Relaxed structures: Pm-3m YPd3(110) on Pm-3m ScPt(110)

2 cells of YPd3(110) on 3 of ScPt(110), with [1-10] along [1-11]; the film is strained by −1.6% and −1.6% in the plane and +1.6% along its normal. The learned potential PET-MAD placed the film on the substrate, for up to three pairs of terminations. DFT then relaxed up to 6 Å on each side of the interface, with the rest of the substrate held and the rest of the film rigid, and the same atoms of each slab alone.

The strained slab of Pm-3m YPd3(110) alone (24 Pd and 8 Y atoms), relaxed in r2SCAN+rVV10:
32
Lattice="3.2821 4.6415 0 -6.5641 4.6415 0 0 0 23.04" pbc="T T F"
Pd -0.696 3.452 6.514
Pd -3.978 5.773 6.514
Pd 0.99 5.837 6.514
Pd -2.292 8.157 6.514
Pd 0.147 1.163 7.846
Pd -3.135 3.484 7.846
Y 1.788 3.484 7.806
Y -1.494 5.805 7.806
Pd -0.67 3.489 9.306
Pd -3.953 5.81 9.306
Pd 0.964 5.8 9.306
Pd -2.318 8.121 9.306
Y 0.147 1.163 10.736
Y -3.135 3.484 10.736
Pd 1.788 3.484 10.754
Pd -1.494 5.805 10.754
Pd -0.676 3.482 12.198
Pd -3.958 5.803 12.198
Pd 0.968 5.807 12.199
Pd -2.314 8.127 12.199
Y 1.787 3.484 13.639
Y -1.495 5.805 13.639
Pd 0.147 1.163 13.697
Pd -3.135 3.484 13.697
Pd -0.682 3.472 15.166
Pd -3.964 5.793 15.166
Pd 0.974 5.816 15.172
Pd -2.308 8.136 15.172
Y 0.148 1.167 16.529
Y -3.134 3.488 16.529
Pd 1.787 3.483 16.464
Pd -1.495 5.804 16.464

The interface (24 Pd, 15 Pt, 15 Sc and 8 Y atoms), relaxed in r2SCAN+rVV10:
62
Lattice="3.2821 4.6415 0 -6.5641 4.6415 0 0 0 35.84" pbc="T T F"
Sc -3.279 4.632 6.792
Sc 0.003 4.632 6.792
Sc -3.279 9.274 6.792
Pt -1.641 2.309 7.049
Pt -4.923 6.95 7.049
Pt -1.641 6.95 7.049
Sc 0 2.311 9.138
Pt -4.927 4.631 9.093
Pt -1.644 4.631 9.093
Pt 1.637 4.631 9.093
Sc -3.282 6.952 9.138
Sc 0 6.953 9.138
Sc 0 0 11.427
Pt -1.641 2.321 11.427
Pt 1.641 2.321 11.427
Sc -3.282 4.641 11.427
Sc 0 4.641 11.427
Pt -1.641 6.962 11.427
Pt -4.867 4.675 13.637
Sc -0.061 2.275 13.725
Pt 1.543 4.602 13.75
Sc -3.225 6.981 13.664
Pt -1.635 4.59 13.757
Sc -0.012 6.933 13.758
Pt -4.783 6.721 15.685
Pt -1.614 7.384 15.798
Sc -0.012 0.119 16.025
Pt -1.839 2.194 15.969
Sc 0.081 4.204 16.255
Sc -3.086 4.734 16.28
Pd -1.007 5.888 17.784
Pd 2.161 3.351 17.911
Y -1.653 1.507 18.941
Pd -3.355 5.845 18.997
Y -5.036 3.703 19.073
Pd -0.112 3.78 19.135
Pd 0.766 1.426 20.453
Pd -2.542 3.701 20.513
Pd 2.399 3.774 20.541
Pd -0.885 6.057 20.523
Pd -1.706 1.413 21.927
Pd -5.006 3.723 21.947
Y -0.073 3.723 22.027
Y -3.367 6.037 21.987
Pd 0.739 1.398 23.428
Pd -2.543 3.719 23.428
Pd 2.38 3.719 23.428
Pd -0.902 6.04 23.428
Y -1.718 1.402 24.858
Y -5 3.723 24.858
Pd -0.072 3.731 24.92
Pd -3.354 6.052 24.92
Pd 0.753 1.418 26.33
Pd -2.529 3.738 26.33
Pd 2.362 3.695 26.358
Pd -0.92 6.015 26.358
Pd -1.755 1.352 27.66
Pd -5.037 3.672 27.66
Y -0.084 3.712 27.919
Y -3.366 6.032 27.919
Pd 0.535 1.112 29.034
Pd -2.747 3.433 29.034

The strained slab of Pm-3m YPd3(110) alone (24 Pd and 8 Y atoms), relaxed in r2SCAN+rVV10:
32
Lattice="3.2821 4.6415 0 -6.5641 4.6415 0 0 0 25.6" pbc="T T F"
Pd 2.278 3.521 7.219
Pd -1 5.846 7.218
Y -1.65 1.445 8.351
Y -4.933 3.767 8.352
Pd -0.05 3.712 8.541
Pd -3.329 6.031 8.541
Pd 0.776 1.396 9.865
Pd -2.506 3.717 9.867
Pd 2.437 3.745 9.891
Pd -0.845 6.066 9.891
Pd -1.675 1.41 11.304
Pd -4.958 3.731 11.304
Y -0.036 3.729 11.385
Y -3.318 6.05 11.385
Pd 0.781 1.402 12.799
Pd -2.501 3.723 12.799
Pd 2.422 3.723 12.799
Pd -0.86 6.044 12.799
Y -1.677 1.407 14.229
Y -4.959 3.728 14.229
Pd -0.031 3.736 14.29
Pd -3.313 6.056 14.29
Pd 0.794 1.422 15.701
Pd -2.488 3.743 15.701
Pd 2.404 3.699 15.729
Pd -0.878 6.02 15.729
Pd -1.714 1.356 17.031
Pd -4.996 3.677 17.031
Y -0.043 3.716 17.29
Y -3.325 6.037 17.29
Pd 0.577 1.117 18.405
Pd -2.705 3.437 18.405

The interface (24 Pd, 15 Pt, 15 Sc and 8 Y atoms), relaxed in r2SCAN+rVV10:
62
Lattice="3.2821 4.6415 0 -6.5641 4.6415 0 0 0 35.84" pbc="T T F"
Sc -3.279 4.632 7.102
Sc 0.003 4.632 7.102
Sc -3.279 9.274 7.102
Pt -1.641 2.309 7.359
Pt -4.923 6.95 7.359
Pt -1.641 6.95 7.359
Sc 0 2.311 9.448
Pt -4.927 4.631 9.403
Pt -1.644 4.631 9.403
Pt 1.637 4.631 9.403
Sc -3.282 6.952 9.448
Sc 0 6.953 9.448
Sc 0 0 11.737
Pt -1.641 2.321 11.737
Pt 1.641 2.321 11.737
Sc -3.282 4.641 11.737
Sc 0 4.641 11.737
Pt -1.641 6.962 11.737
Sc 0.076 2.336 14.036
Pt -1.681 4.63 13.991
Pt 1.722 4.713 14.042
Sc -0.015 6.949 13.972
Pt -4.96 4.577 14.055
Sc -3.345 6.952 14.075
Pt -1.409 2.469 16.137
Sc 0.054 4.92 16.223
Pt -1.912 6.739 16.198
Pt 1.605 2.324 16.316
Sc -3.349 4.271 16.303
Sc 3.239 4.656 16.879
Pd -4.794 3.549 18.545
Pd 1.267 5.762 18.527
Y -0.198 3.28 18.788
Y -3.378 6.066 18.791
Pd 0.703 1.118 20.1
Pd -2.6 3.548 20.148
Pd 2.297 3.58 20.102
Pd -0.947 5.8 20.143
Pd -0.135 3.483 21.596
Y 1.488 5.839 21.645
Pd -3.424 5.86 21.595
Y -1.765 8.145 21.646
Pd 0.686 1.191 23.053
Pd -2.595 3.52 23.061
Pd 2.319 3.51 23.052
Pd -0.964 5.823 23.06
Y -0.138 3.51 24.547
Y -3.42 5.831 24.547
Pd 1.503 5.832 24.502
Pd -1.78 8.153 24.502
Pd 0.676 1.181 25.953
Pd -2.606 3.502 25.953
Pd 2.33 3.521 25.952
Pd -0.952 5.842 25.952
Pd -0.135 3.512 27.408
Pd -3.417 5.833 27.408
Y 1.505 5.831 27.463
Y -1.777 8.152 27.463
Pd 0.709 1.224 28.758
Pd -2.574 3.545 28.758
Pd 2.301 3.476 28.76
Pd -0.981 5.797 28.76

The strained slab of Pm-3m YPd3(110) alone (24 Pd and 8 Y atoms), relaxed in r2SCAN+rVV10:
32
Lattice="3.2821 4.6415 0 -6.5641 4.6415 0 0 0 23.04" pbc="T T F"
Y -0.143 3.519 6.543
Y -3.425 5.84 6.543
Pd 1.498 5.839 6.565
Pd -1.784 8.16 6.565
Pd 0.68 1.202 7.848
Pd -2.602 3.523 7.848
Pd 2.315 3.514 7.849
Pd -0.967 5.835 7.849
Pd -0.143 3.518 9.341
Pd -3.425 5.839 9.341
Y 1.498 5.839 9.418
Y -1.784 8.16 9.418
Pd 0.683 1.206 10.825
Pd -2.599 3.526 10.825
Pd 2.312 3.51 10.824
Pd -0.97 5.83 10.824
Y -0.143 3.517 12.314
Y -3.425 5.838 12.314
Pd 1.497 5.839 12.27
Pd -1.785 8.159 12.27
Pd 0.671 1.188 13.72
Pd -2.611 3.508 13.72
Pd 2.325 3.528 13.72
Pd -0.957 5.849 13.72
Pd -0.14 3.519 15.175
Pd -3.422 5.84 15.175
Y 1.5 5.838 15.23
Y -1.782 8.159 15.23
Pd 0.703 1.231 16.525
Pd 2.296 3.483 16.527
Pd -2.579 3.552 16.525
Pd -0.986 5.804 16.527
